Relaxed structures from a DFT study of these cases:
- bis(ethylcyclopentadienyl)ruthenium adsorbed on a full inhibitor layer of bis(dimethylamino)dimethylsilane (bound by SiMe2(NMe2)2 + H* → SiC4H12N* + C2H7N; 2.3 per nm²) on hydroxylated monoclinic ZrO2(-111), with 4.5 bridging OH per nm²
- the reaction [C4H12NSi]* + Ru(EtCp)2 → EtCp* + [C4H12NSi]Ru(EtCp)* (Ru(EtCp)2 = bis(ethylcyclopentadienyl)ruthenium) at a full inhibitor layer of bis(dimethylamino)dimethylsilane (bound by SiMe2(NMe2)2 + H* → SiC4H12N* + C2H7N; 2.3 per nm²) on hydroxylated monoclinic ZrO2(-111), with 4.5 bridging OH per nm²
- the reaction O-H* + Ru(EtCp)2 → O-Ru(EtCp)* + EtCpH (Ru(EtCp)2 = bis(ethylcyclopentadienyl)ruthenium) at a full inhibitor layer of bis(dimethylamino)dimethylsilane (bound by SiMe2(NMe2)2 + H* → SiC4H12N* + C2H7N; 2.3 per nm²) on hydroxylated monoclinic ZrO2(-111), with 4.5 bridging OH per nm²
- bis(ethylcyclopentadienyl)ruthenium adsorbed on a full inhibitor layer of bis(dimethylamino)dimethylsilane (bound by SiMe2(NMe2)2 + H* → SiC4H12N* + C2H7N; 2.3 per nm²), less one molecule per cell, on hydroxylated monoclinic ZrO2(-111), with 4.5 bridging OH per nm²
- the reaction O-H* + Ru(EtCp)2 → O-Ru(EtCp)* + EtCpH (Ru(EtCp)2 = bis(ethylcyclopentadienyl)ruthenium) at a full inhibitor layer of bis(dimethylamino)dimethylsilane (bound by SiMe2(NMe2)2 + H* → SiC4H12N* + C2H7N; 2.3 per nm²), less one molecule per cell, on hydroxylated monoclinic ZrO2(-111), with 4.5 bridging OH per nm²
- the reaction O-[C4H12NSi]* + Ru(EtCp)2 → O-Ru(EtCp)* + [C4H12NSi]EtCp* (Ru(EtCp)2 = bis(ethylcyclopentadienyl)ruthenium) at a full inhibitor layer of bis(dimethylamino)dimethylsilane (bound by SiMe2(NMe2)2 + H* → SiC4H12N* + C2H7N; 2.3 per nm²), less one molecule per cell, on hydroxylated monoclinic ZrO2(-111), with 4.5 bridging OH per nm²

They can include metastable forms and reference structures, such as a clean host or a free molecule. Learned potentials proposed many of the starting structures, and made any amorphous part.

A slab (C22H52N2O78RuSi2Zr36), relaxed in r2SCAN+rVV10 with the first 45 atoms held:
193
Lattice="11.9703 0 0 -4.9808 11.1149 0 0 0 30" pbc="T T F"
H 0.136 2.003 6.001
H 6.455 5.707 6.001
H 0.808 9.414 6
H 7.439 2.711 6.131
H 1.79 6.416 6.131
H -3.862 10.115 6.135
O -0.314 2.757 6.399
O 6.005 6.461 6.4
O 0.357 10.167 6.4
O 7.946 3.331 6.665
O 2.297 7.037 6.664
O -3.355 10.739 6.665
O 10.665 0.424 7.316
O 5.014 4.129 7.315
O -0.636 7.834 7.316
O 4.149 0.677 7.63
O 8.146 0.699 7.563
Zr 9.684 2.355 7.648
O -1.501 4.382 7.631
O 2.496 4.404 7.561
Zr 4.033 6.059 7.648
O -3.155 8.109 7.562
O 4.819 8.087 7.63
Zr -1.617 9.764 7.648
Zr 3.741 2.632 8.046
Zr -1.91 6.337 8.046
Zr 4.411 10.042 8.046
Zr 6.226 0.108 8.101
Zr 0.575 3.813 8.1
Zr 6.894 7.518 8.101
O 1.751 2.014 8.175
O 8.07 5.719 8.178
O 2.42 9.424 8.178
Zr 0.501 0.4 8.405
Zr 6.821 4.106 8.405
Zr 1.17 7.811 8.405
O 5.89 2.14 8.743
O 0.24 5.845 8.743
O 6.559 9.55 8.743
O -0.659 2.231 9.026
O 5.661 5.936 9.027
O 0.01 9.641 9.027
O 8.57 3.07 9.241
O 2.919 6.775 9.241
O -2.731 10.48 9.241
O 3.785 2.988 9.993
O -1.858 6.696 9.992
O 4.454 10.401 9.985
O 6.672 0.175 10.307
O 1.025 3.88 10.317
O 7.341 7.582 10.309
O 0.247 0.319 10.537
O 6.569 4.021 10.541
O 0.92 7.719 10.535
Zr 5.551 2.029 10.854
Zr -0.095 5.732 10.857
Zr 6.225 9.437 10.852
O 4.26 0.464 11.115
O -1.395 4.176 11.105
O 4.923 7.875 11.11
Zr 0.407 9.722 11.13
Zr -0.268 2.323 11.169
Zr 6.054 6.026 11.164
Zr 8.618 3.542 11.271
Zr 2.97 7.234 11.273
Zr -2.689 10.942 11.272
O 9.731 1.743 11.387
O 4.081 5.435 11.386
O -1.561 9.143 11.377
Zr 8.429 0.163 11.572
Zr 2.777 3.86 11.591
Zr -2.872 7.577 11.577
O 1.804 1.844 11.908
O 8.133 5.563 11.9
O 2.47 9.255 11.9
O 7.298 1.986 12.073
O 1.647 5.683 12.087
O -4.004 9.393 12.056
O 4.58 2.995 12.439
O -1.049 6.722 12.442
O 5.249 10.431 12.411
O -0.232 2.697 13.194
O 6.085 6.372 13.185
O 0.424 10.06 13.168
O 8.905 3.625 13.507
O 3.245 7.318 13.51
O -2.403 10.992 13.483
O 8.091 0.014 13.669
O 2.451 3.711 13.699
O -3.171 7.459 13.674
Zr 1.499 1.731 14.059
Zr 7.819 5.459 14.052
Zr 2.19 9.144 14.058
O 5.7 1.436 14.445
Zr 7.705 2 14.353
Zr 4.561 3.259 14.405
Zr 2.05 5.699 14.378
Zr -1.082 7.003 14.403
O 6.334 8.843 14.37
Zr -3.63 9.399 14.406
Zr 5.23 10.684 14.373
O 0.046 5.163 14.503
O 0.266 0.146 14.555
O 6.597 3.847 14.565
O 0.943 7.571 14.591
Zr -0.596 10.947 14.644
O 9.808 1.599 14.81
Zr -1.294 3.577 14.759
O 4.165 5.293 14.808
Zr 5.036 7.265 14.758
O -1.534 9.049 15.021
O -2.337 5.48 15.118
O 3.973 9.156 15.132
O 3.3 1.682 15.153
O 0.487 2.722 15.731
O 6.829 6.47 15.701
O 1.134 10.165 15.728
H 1.016 3.422 16.149
H 7.325 7.227 16.094
H 1.657 10.893 16.112
O 7.684 1.555 16.376
O 2.064 5.317 16.403
O -3.965 8.92 16.369
H 5.42 4.243 16.766
H 11.151 0.693 16.89
H 7.769 4.212 16.886
H 2.154 0.301 17.044
H 4.055 3.093 17.034
H 2.301 7.982 17.048
H -3.246 9.05 17.004
H 4.881 10.571 16.995
N 9.677 3.323 17.193
N 4.158 6.974 17.241
H 0.275 8.605 17.224
H 9.046 5.338 17.345
H -2.169 7.463 17.3
C 10.246 0.392 17.423
Si 8.906 1.703 17.431
C 4.552 4.007 17.387
C 8.649 4.341 17.516
Si 3.292 5.395 17.459
H 3.659 9.023 17.466
C 3.216 8.045 17.637
H -0.665 4.512 17.853
H 5.883 8.007 17.921
H -0.406 2.765 17.997
H 6.019 6.249 17.953
C 2.446 0.265 18.083
H 4.554 1.039 18.075
C -1.145 3.558 18.098
C 5.339 7.079 18.128
C -0.262 8.313 18.114
C -1.565 7.736 18.153
H 10.528 0.135 18.447
H 4.928 3.758 18.383
C 3.697 0.68 18.63
H 8.341 4.259 18.565
H 2.955 7.954 18.697
C 8.135 1.641 19.138
H -1.474 3.616 19.145
H 8.033 6.925 19.141
Ru -1.602 9.696 19.146
H -4.387 10.611 19.064
H 7.24 2.263 19.209
C 2.539 5.336 19.17
H 5.038 7.091 19.184
C -3.378 10.979 19.164
H 7.827 0.606 19.325
H 2.186 4.313 19.346
H 1.678 6.001 19.262
C -1.961 7.561 19.518
C 0.17 8.482 19.465
H 1.112 8.901 19.783
H 8.82 1.923 19.942
H 3.247 5.569 19.969
C 8.733 6.935 19.982
C 3.636 0.544 20.054
H 8.927 5.884 20.23
C -0.872 8.02 20.327
C 2.331 0.046 20.376
H 4.717 3.054 20.544
H 5.678 0.736 20.608
H 7.82 8.649 20.928
C 4.692 0.938 21.034
C 8.087 7.621 21.179
C 4.592 2.415 21.421
H -0.841 8.021 21.407
H -3.008 10.957 21.374
H 7.184 7.092 21.489
H 4.601 0.314 21.928
H 3.616 2.641 21.854
H -3.207 7.653 22.036
H 5.361 2.685 22.148

A slab (C8H34N2O78Si2Zr36), relaxed in r2SCAN+rVV10 with the first 45 atoms held:
160
Lattice="11.9703 0 0 -4.9808 11.1149 0 0 0 27.5" pbc="T T F"
H 0.136 2.003 6.001
H 6.455 5.707 6.001
H 0.808 9.414 6
H 7.439 2.711 6.131
H 1.79 6.416 6.131
H -3.862 10.115 6.135
O -0.314 2.757 6.399
O 6.005 6.461 6.4
O 0.357 10.167 6.4
O 7.946 3.331 6.665
O 2.297 7.037 6.664
O -3.355 10.739 6.665
O 10.665 0.424 7.316
O 5.014 4.129 7.315
O -0.636 7.834 7.316
O 4.149 0.677 7.63
O 8.146 0.699 7.563
Zr 9.684 2.355 7.648
O -1.501 4.382 7.631
O 2.496 4.404 7.561
Zr 4.033 6.059 7.648
O -3.155 8.109 7.562
O 4.819 8.087 7.63
Zr -1.617 9.764 7.647
Zr 3.741 2.632 8.046
Zr -1.91 6.337 8.046
Zr 4.411 10.042 8.046
Zr 6.226 0.108 8.101
Zr 0.575 3.813 8.1
Zr 6.894 7.518 8.101
O 1.751 2.014 8.175
O 8.07 5.719 8.178
O 2.42 9.424 8.178
Zr 0.501 0.4 8.405
Zr 6.821 4.106 8.405
Zr 1.17 7.811 8.405
O 5.89 2.14 8.743
O 0.24 5.845 8.743
O 6.559 9.55 8.743
O -0.659 2.231 9.026
O 5.661 5.936 9.027
O 0.01 9.641 9.027
O 8.57 3.07 9.241
O 2.919 6.775 9.241
O -2.731 10.48 9.241
O 3.787 2.989 9.993
O -1.859 6.694 9.991
O 4.454 10.403 9.987
O 6.673 0.174 10.308
O 1.024 3.88 10.316
O 7.34 7.584 10.308
O 0.247 0.318 10.538
O 6.569 4.022 10.541
O 0.92 7.72 10.535
Zr 5.553 2.029 10.854
Zr -0.096 5.731 10.856
Zr 6.223 9.438 10.852
O 4.26 0.464 11.114
O -1.395 4.176 11.109
O 4.921 7.876 11.105
Zr 0.407 9.722 11.128
Zr -0.268 2.323 11.169
Zr 6.052 6.028 11.165
Zr 8.616 3.542 11.273
Zr 2.97 7.235 11.274
Zr -2.69 10.943 11.273
O 9.732 1.741 11.391
O 4.081 5.436 11.391
O -1.563 9.144 11.376
Zr 8.43 0.164 11.577
Zr 2.777 3.857 11.588
Zr -2.874 7.578 11.574
O 1.805 1.843 11.908
O 8.127 5.564 11.902
O 2.47 9.256 11.903
O 7.299 1.988 12.071
O 1.647 5.682 12.086
O -4.009 9.393 12.063
O 4.58 2.994 12.438
O -1.048 6.727 12.435
O 5.25 10.422 12.421
O -0.229 2.692 13.192
O 6.083 6.394 13.186
O 0.423 10.06 13.165
O 8.902 3.629 13.508
O 3.244 7.318 13.51
O -2.401 10.991 13.48
O 8.089 0.02 13.675
O 2.453 3.709 13.694
O -3.168 7.465 13.668
Zr 1.501 1.729 14.064
Zr 7.812 5.464 14.056
Zr 2.185 9.145 14.06
O 5.703 1.442 14.445
Zr 7.707 2.007 14.361
Zr 4.559 3.261 14.404
Zr 2.048 5.695 14.369
Zr -1.084 7.006 14.394
O 6.342 8.853 14.432
Zr -3.628 9.398 14.408
Zr 5.229 10.69 14.382
O 0.041 5.166 14.486
O 0.272 0.141 14.569
O 6.592 3.854 14.557
O 0.943 7.566 14.586
Zr -0.593 10.956 14.636
O 9.814 1.604 14.808
Zr -1.292 3.581 14.754
O 4.16 5.293 14.816
Zr 5.027 7.265 14.764
O -1.526 9.055 15.032
O -2.339 5.486 15.111
O 3.968 9.161 15.128
O 3.303 1.685 15.156
O 0.495 2.735 15.72
O 6.808 6.455 15.711
O 1.12 10.168 15.731
H 1.026 3.444 16.124
H 7.327 7.206 16.095
H 1.644 10.893 16.114
O 7.703 1.616 16.386
O 2.037 5.257 16.39
O -3.862 8.793 16.37
H 11.121 0.671 16.838
H 5.422 4.285 16.809
H -3.022 8.754 16.837
H 7.844 4.305 16.965
H 2.132 7.918 16.988
H 4.823 10.586 17.03
H 4.104 3.096 17.106
N 9.731 3.349 17.206
N 4.042 7 17.22
C 10.236 0.403 17.421
Si 8.923 1.744 17.447
C 4.558 4.042 17.434
H 9.171 5.39 17.372
H 3.441 9.028 17.376
Si 3.252 5.389 17.455
C 8.75 4.404 17.563
C 3.042 8.037 17.577
H -0.549 4.462 17.843
H 5.719 8.134 17.862
H -0.363 2.71 17.967
H 5.931 6.387 17.969
C -1.067 3.529 18.093
C 5.214 7.193 18.105
H 10.571 0.155 18.432
H 4.935 3.845 18.441
H 8.479 4.333 18.624
H 2.783 7.973 18.641
H -1.374 3.59 19.144
C 8.164 1.707 19.156
H 7.279 2.342 19.224
C 2.485 5.334 19.162
H 1.605 5.976 19.24
H 4.907 7.238 19.159
H 7.844 0.682 19.366
H 2.158 4.308 19.357
H 8.861 1.995 19.947
H 3.181 5.605 19.959

A slab (C8H34N2O78Si2Zr36), relaxed in r2SCAN+rVV10 with the first 45 atoms held:
160
Lattice="11.9703 0 0 -4.9808 11.1149 0 0 0 27.5" pbc="T T F"
H 0.136 2.003 6.001
H 6.455 5.707 6.001
H 0.808 9.414 6
H 7.439 2.711 6.131
H 1.79 6.416 6.131
H -3.862 10.115 6.135
O -0.314 2.757 6.399
O 6.005 6.461 6.4
O 0.357 10.167 6.4
O 7.946 3.331 6.665
O 2.297 7.037 6.664
O -3.355 10.739 6.665
O 10.665 0.424 7.316
O 5.014 4.129 7.315
O -0.636 7.834 7.316
O 4.149 0.677 7.63
O 8.146 0.699 7.563
Zr 9.684 2.355 7.648
O -1.501 4.382 7.631
O 2.496 4.404 7.561
Zr 4.033 6.059 7.648
O -3.155 8.109 7.562
O 4.819 8.087 7.63
Zr -1.617 9.764 7.647
Zr 3.741 2.632 8.046
Zr -1.91 6.337 8.046
Zr 4.411 10.042 8.046
Zr 6.226 0.108 8.101
Zr 0.575 3.813 8.1
Zr 6.894 7.518 8.101
O 1.751 2.014 8.175
O 8.07 5.719 8.178
O 2.42 9.424 8.178
Zr 0.501 0.4 8.405
Zr 6.821 4.106 8.405
Zr 1.17 7.811 8.405
O 5.89 2.14 8.743
O 0.24 5.845 8.743
O 6.559 9.55 8.743
O -0.659 2.231 9.026
O 5.661 5.936 9.027
O 0.01 9.641 9.027
O 8.57 3.07 9.241
O 2.919 6.775 9.241
O -2.731 10.48 9.241
O 3.787 2.989 9.993
O -1.859 6.694 9.991
O 4.454 10.403 9.987
O 6.673 0.174 10.308
O 1.024 3.88 10.316
O 7.34 7.584 10.308
O 0.247 0.318 10.538
O 6.569 4.022 10.541
O 0.92 7.72 10.535
Zr 5.553 2.029 10.854
Zr -0.096 5.731 10.855
Zr 6.223 9.438 10.852
O 4.26 0.464 11.113
O -1.395 4.176 11.108
O 4.921 7.876 11.104
Zr 0.407 9.722 11.128
Zr -0.268 2.323 11.169
Zr 6.052 6.028 11.165
Zr 8.616 3.542 11.273
Zr 2.97 7.236 11.274
Zr -2.69 10.943 11.273
O 9.732 1.741 11.39
O 4.081 5.436 11.391
O -1.563 9.144 11.376
Zr 8.43 0.164 11.577
Zr 2.777 3.857 11.588
Zr -2.874 7.578 11.574
O 1.806 1.843 11.908
O 8.127 5.564 11.902
O 2.47 9.256 11.903
O 7.299 1.988 12.071
O 1.647 5.682 12.086
O -4.009 9.393 12.063
O 4.581 2.994 12.438
O -1.048 6.727 12.435
O 5.25 10.422 12.421
O -0.229 2.693 13.192
O 6.083 6.394 13.186
O 0.423 10.06 13.165
O 8.902 3.628 13.508
O 3.244 7.318 13.51
O -2.401 10.991 13.48
O 8.09 0.02 13.675
O 2.453 3.709 13.694
O -3.168 7.464 13.668
Zr 1.501 1.729 14.064
Zr 7.812 5.464 14.056
Zr 2.185 9.145 14.06
O 5.704 1.442 14.445
Zr 7.707 2.007 14.361
Zr 4.56 3.261 14.404
Zr 2.048 5.695 14.369
Zr -1.083 7.006 14.394
O 6.342 8.853 14.431
Zr -3.628 9.398 14.407
Zr 5.229 10.69 14.382
O 0.041 5.166 14.485
O 0.272 0.141 14.568
O 6.592 3.854 14.557
O 0.943 7.566 14.585
Zr -0.593 10.956 14.636
O 9.814 1.604 14.807
Zr -1.292 3.581 14.754
O 4.16 5.293 14.816
Zr 5.027 7.265 14.764
O -1.526 9.055 15.032
O -2.339 5.485 15.111
O 3.968 9.161 15.128
O 3.303 1.685 15.156
O 0.495 2.735 15.72
O 6.808 6.455 15.711
O 1.12 10.168 15.731
H 1.026 3.444 16.124
H 7.328 7.206 16.095
H 1.644 10.893 16.114
O 7.703 1.615 16.386
O 2.036 5.258 16.39
O -3.862 8.793 16.37
H 11.122 0.672 16.838
H 5.422 4.287 16.812
H -3.022 8.754 16.836
H 7.841 4.302 16.963
H 2.133 7.92 16.989
H 4.826 10.586 17.032
H 4.103 3.098 17.101
N 9.73 3.35 17.206
N 4.042 7.001 17.221
C 10.238 0.404 17.421
Si 8.924 1.743 17.447
C 4.557 4.042 17.434
H 9.167 5.389 17.37
H 3.443 9.029 17.376
Si 3.251 5.39 17.456
C 8.748 4.403 17.562
C 3.043 8.038 17.578
H -0.551 4.465 17.84
H 5.72 8.133 17.862
H -0.364 2.712 17.968
H 5.931 6.386 17.969
C -1.068 3.532 18.091
C 5.214 7.193 18.105
H 10.574 0.157 18.432
H 4.931 3.841 18.442
H 8.476 4.333 18.622
H 2.784 7.974 18.641
H -1.376 3.595 19.143
C 8.165 1.707 19.156
H 7.277 2.338 19.223
C 2.483 5.337 19.162
H 1.604 5.978 19.24
H 4.908 7.239 19.159
H 7.85 0.681 19.37
H 2.157 4.31 19.359
H 8.86 2 19.946
H 3.18 5.609 19.959

A slab (C22H52N2O78RuSi2Zr36), relaxed in r2SCAN+rVV10 with the first 45 atoms held:
193
Lattice="11.9703 0 0 -4.9808 11.1149 0 0 0 30" pbc="T T F"
H 0.136 2.003 6.001
H 6.455 5.707 6.001
H 0.808 9.414 6
H 7.439 2.711 6.131
H 1.79 6.416 6.131
H -3.862 10.115 6.135
O -0.314 2.757 6.399
O 6.005 6.461 6.4
O 0.357 10.167 6.4
O 7.946 3.331 6.665
O 2.297 7.037 6.664
O -3.355 10.739 6.665
O 10.665 0.424 7.316
O 5.014 4.129 7.315
O -0.636 7.834 7.316
O 4.149 0.677 7.63
O 8.146 0.699 7.563
Zr 9.684 2.355 7.648
O -1.501 4.382 7.631
O 2.496 4.404 7.561
Zr 4.033 6.059 7.648
O -3.155 8.109 7.562
O 4.819 8.087 7.63
Zr -1.617 9.764 7.648
Zr 3.741 2.632 8.046
Zr -1.91 6.337 8.046
Zr 4.411 10.042 8.046
Zr 6.226 0.108 8.101
Zr 0.575 3.813 8.1
Zr 6.894 7.518 8.101
O 1.751 2.014 8.175
O 8.07 5.719 8.178
O 2.42 9.424 8.178
Zr 0.501 0.4 8.405
Zr 6.821 4.106 8.405
Zr 1.17 7.811 8.405
O 5.89 2.14 8.743
O 0.24 5.845 8.743
O 6.559 9.55 8.743
O -0.659 2.231 9.026
O 5.661 5.936 9.027
O 0.01 9.641 9.027
O 8.57 3.07 9.241
O 2.919 6.775 9.241
O -2.731 10.48 9.241
O 3.788 2.993 9.988
O -1.871 6.704 9.998
O 4.461 10.404 9.988
O 6.678 0.176 10.304
O 1.019 3.881 10.313
O 7.342 7.569 10.308
O 0.244 0.32 10.536
O 6.575 4.027 10.543
O 0.918 7.719 10.534
Zr 5.55 2.024 10.85
Zr 6.24 9.429 10.848
Zr -0.109 5.739 10.852
O 4.255 0.467 11.115
O -1.395 4.172 11.109
O 4.924 7.872 11.097
Zr 0.408 9.724 11.119
Zr -0.266 2.318 11.164
Zr 6.055 6.032 11.164
Zr 8.619 3.543 11.269
Zr 2.973 7.234 11.266
Zr -2.7 10.927 11.286
O 9.735 1.735 11.394
O 4.085 5.436 11.394
O -1.553 9.146 11.39
Zr 8.437 0.153 11.571
Zr 2.773 3.861 11.575
Zr -2.884 7.598 11.621
O 1.804 1.843 11.906
O 8.127 5.569 11.924
O 2.486 9.248 11.886
O -4.004 9.386 12.024
O 7.303 1.986 12.064
O 1.642 5.685 12.082
O 4.581 3.009 12.419
O -1.065 6.721 12.441
O 5.273 10.393 12.44
O 0.476 10.107 13.133
O -0.241 2.666 13.198
O 6.096 6.436 13.199
O 8.908 3.615 13.495
O 3.253 7.311 13.493
O -2.424 11.01 13.521
O 8.106 0.018 13.662
O 2.456 3.714 13.677
O -3.185 7.467 13.754
Zr 2.191 9.145 14.034
Zr 1.507 1.736 14.059
Zr 7.834 5.462 14.059
Zr 7.7 2.003 14.317
O 5.699 1.456 14.384
Zr 4.566 3.277 14.378
Zr 2.048 5.691 14.354
Zr -1.077 6.986 14.396
Zr 5.262 10.684 14.391
O 6.594 3.863 14.542
O 0.048 5.147 14.476
O 0.274 0.172 14.643
O 0.967 7.554 14.594
O 6.386 8.856 14.631
Zr -0.582 10.969 14.597
Zr 5.023 7.273 14.749
Zr -3.563 9.424 14.681
O 9.788 1.589 14.847
Zr -1.29 3.554 14.756
O 4.156 5.303 14.829
O -1.39 9.024 14.857
O -2.337 5.433 15.126
O 3.966 9.15 15.096
O 3.32 1.724 15.152
O 0.497 2.753 15.733
O 1.149 10.207 15.701
O 6.78 6.398 15.771
H 1.659 10.964 16.049
H 1.025 3.482 16.112
H 7.287 7.105 16.199
O 7.57 1.582 16.354
O 2.023 5.192 16.382
O -3.439 9.294 16.591
H 5.491 4.539 16.848
H -0.073 8.864 16.837
H 4.467 10.493 16.842
H 10.909 0.401 16.941
H 7.769 4.161 16.926
H -2.288 7.332 16.857
H 1.967 7.827 16.915
H 0.875 0.738 16.97
H 4.323 3.207 17.057
N 9.649 3.219 17.22
N 3.913 7.041 17.224
H 9.085 5.252 17.342
H 3.191 9.033 17.289
C 9.938 0.19 17.391
H 3.361 1.523 17.352
Si 8.777 1.654 17.422
C 4.652 4.178 17.446
C 8.663 4.274 17.542
Si 3.219 5.393 17.453
C 2.852 8.026 17.519
C -1.621 7.408 17.72
C -0.72 8.61 17.66
H -1.065 6.458 17.821
H 5.549 8.253 17.831
C 1.404 0.65 17.905
H -0.621 4.284 17.91
H -0.484 2.533 18.026
C 2.749 1.043 18.097
C -1.175 3.367 18.137
H 5.78 6.513 18.05
C 5.051 7.318 18.116
Ru -2.42 9.929 18.359
H 5.121 10.905 18.392
H 5.02 3.975 18.456
H 8.366 4.22 18.596
H 7.745 6.778 18.589
H 2.565 7.984 18.579
C -2.41 7.782 18.962
C -0.519 9.097 18.964
C 0.901 0.063 19.108
C 8.023 1.634 19.143
C 2.421 5.296 19.149
H 7.198 2.34 19.247
H -1.506 3.429 19.184
H 1.54 5.939 19.215
H 4.724 7.421 19.161
H 7.627 0.631 19.33
H 2.082 4.267 19.311
H 0.268 9.767 19.275
H 6.895 10.813 19.281
C 3.126 0.664 19.425
H 5.201 1.091 19.354
C 8.379 7.01 19.448
H 8.731 6.038 19.823
C -1.57 8.578 19.785
H 8.755 1.841 19.93
C 1.975 0.067 20.041
H 3.097 5.551 19.97
C 4.413 0.997 20.105
H 7.155 8.641 20.158
H 4.001 3.125 20.269
C 7.557 7.696 20.529
H 4.704 0.186 20.779
H 6.723 7.065 20.839
H -1.704 8.776 20.839
C 4.303 2.296 20.908
H -3.051 10.812 21.055
H 5.262 2.546 21.367
H 8.155 7.909 21.418
H 3.558 2.203 21.701

A slab (C15H42N2O78RuSi2Zr36), relaxed in r2SCAN+rVV10 with the first 45 atoms held:
176
Lattice="11.9703 0 0 -4.9808 11.1149 0 0 0 30" pbc="T T F"
H 0.136 2.003 6.001
H 6.455 5.707 6.001
H 0.808 9.414 6
H 7.439 2.711 6.131
H 1.79 6.416 6.131
H -3.862 10.115 6.135
O -0.314 2.757 6.399
O 6.005 6.461 6.4
O 0.357 10.167 6.4
O 7.946 3.331 6.665
O 2.297 7.037 6.664
O -3.355 10.739 6.665
O 10.665 0.424 7.316
O 5.014 4.129 7.315
O -0.636 7.834 7.316
O 4.149 0.677 7.63
O 8.146 0.699 7.563
Zr 9.684 2.355 7.648
O -1.501 4.382 7.631
O 2.496 4.404 7.561
Zr 4.033 6.059 7.648
O -3.155 8.109 7.562
O 4.819 8.087 7.63
Zr -1.617 9.764 7.648
Zr 3.741 2.632 8.046
Zr -1.91 6.337 8.046
Zr 4.411 10.042 8.046
Zr 6.226 0.108 8.101
Zr 0.575 3.813 8.1
Zr 6.894 7.518 8.101
O 1.751 2.014 8.175
O 8.07 5.719 8.178
O 2.42 9.424 8.178
Zr 0.501 0.4 8.405
Zr 6.821 4.106 8.405
Zr 1.17 7.811 8.405
O 5.89 2.14 8.743
O 0.24 5.845 8.743
O 6.559 9.55 8.743
O -0.659 2.231 9.026
O 5.661 5.936 9.027
O 0.01 9.641 9.027
O 8.57 3.07 9.241
O 2.919 6.775 9.241
O -2.731 10.48 9.241
O 3.786 2.984 9.992
O -1.857 6.69 9.991
O 4.453 10.405 9.984
O 6.67 0.177 10.311
O 1.026 3.877 10.316
O 7.338 7.579 10.305
O 0.247 0.319 10.537
O 6.569 4.022 10.539
O 0.921 7.723 10.538
Zr 6.222 9.438 10.847
Zr 5.553 2.028 10.85
Zr -0.091 5.731 10.852
O 4.261 0.462 11.124
O -1.393 4.174 11.104
O 4.92 7.877 11.104
Zr -0.268 2.319 11.167
Zr 6.051 6.028 11.161
Zr 0.401 9.728 11.16
Zr 8.619 3.543 11.269
Zr 2.967 7.241 11.272
Zr -2.686 10.938 11.277
O 9.731 1.742 11.388
O 4.079 5.438 11.386
O -1.565 9.139 11.375
Zr 8.425 0.166 11.57
Zr 2.777 3.861 11.582
Zr -2.871 7.575 11.569
O 1.808 1.835 11.911
O 8.13 5.562 11.898
O 2.464 9.264 11.904
O -4.009 9.391 12.044
O 7.296 1.99 12.075
O 1.647 5.687 12.083
O 4.587 3.001 12.429
O -1.037 6.715 12.436
O 5.243 10.427 12.41
O -0.23 2.691 13.193
O 6.086 6.387 13.184
O 0.388 10.025 13.208
O 8.908 3.622 13.501
O 3.245 7.316 13.506
O -2.384 10.975 13.512
O 8.09 0.028 13.669
O 2.45 3.722 13.677
O -3.137 7.464 13.659
Zr 7.821 5.465 14.045
Zr 1.504 1.719 14.056
Zr 2.165 9.146 14.058
Zr 7.706 2.01 14.357
Zr 4.565 3.281 14.385
Zr 2.057 5.695 14.363
Zr -1.07 6.964 14.397
O 6.318 8.854 14.389
Zr -3.674 9.395 14.388
Zr 5.208 10.692 14.368
O 0.242 0.155 14.547
O 5.703 1.455 14.48
O 0.049 5.152 14.495
O 6.604 3.861 14.556
O 0.947 7.546 14.6
Zr -0.601 10.994 14.747
O 9.801 1.607 14.828
Zr -1.293 3.564 14.752
O 4.164 5.301 14.819
Zr 5.026 7.269 14.758
O 3.302 1.75 15.129
O -2.333 5.462 15.107
O -1.462 9.022 15.119
O 3.967 9.158 15.128
O 0.507 2.727 15.73
O 6.833 6.474 15.695
O 1.213 10.181 15.714
H 1.029 3.46 16.103
H 7.38 7.2 16.08
H 1.747 10.906 16.082
O -3.682 8.763 16.277
O 7.695 1.607 16.397
O 2.06 5.263 16.395
H 5.451 4.244 16.803
H 11.137 0.687 16.874
H 4.102 3.082 17.044
H 7.838 4.304 16.959
H 2.226 7.918 17.021
Ru -2.113 9.708 16.958
H 4.846 10.595 17.032
N 9.724 3.352 17.215
N 4.121 6.97 17.217
H 2.19 1.348 17.26
C 10.242 0.412 17.438
H 4.86 0.816 17.377
Si 8.92 1.747 17.449
C 4.573 4.004 17.409
Si 3.292 5.374 17.442
H 9.16 5.394 17.371
H 3.555 9.005 17.403
C 8.741 4.407 17.563
C 3.147 8.016 17.599
C 4.061 0.221 17.808
C 2.652 0.531 17.796
H -0.562 4.475 17.849
H 6.003 6.311 17.946
H 5.82 8.062 17.87
H -0.367 2.724 17.978
C -1.076 3.54 18.101
C 5.3 7.126 18.099
H 1.321 9.831 18.243
H 4.928 3.767 18.416
H 10.546 0.165 18.46
H 8.462 4.338 18.623
C -0.735 10.154 18.576
C -3.009 10.704 18.631
H 2.902 7.941 18.665
H 0.458 8.416 18.805
H -4.074 10.656 18.795
C 0.551 9.498 18.94
C -2.04 9.771 19.077
C 8.164 1.7 19.162
H 7.257 2.303 19.229
H -1.383 3.602 19.153
C 2.54 5.329 19.158
H 1.674 5.986 19.249
H 4.996 7.157 19.154
H 7.884 0.664 19.379
H 2.195 4.307 19.351
H -2.238 8.882 19.66
H 8.852 2.015 19.951
H 3.249 5.58 19.951
C 0.953 9.803 20.385
H 1.04 10.879 20.546
H 1.914 9.343 20.627
H 0.21 9.421 21.087
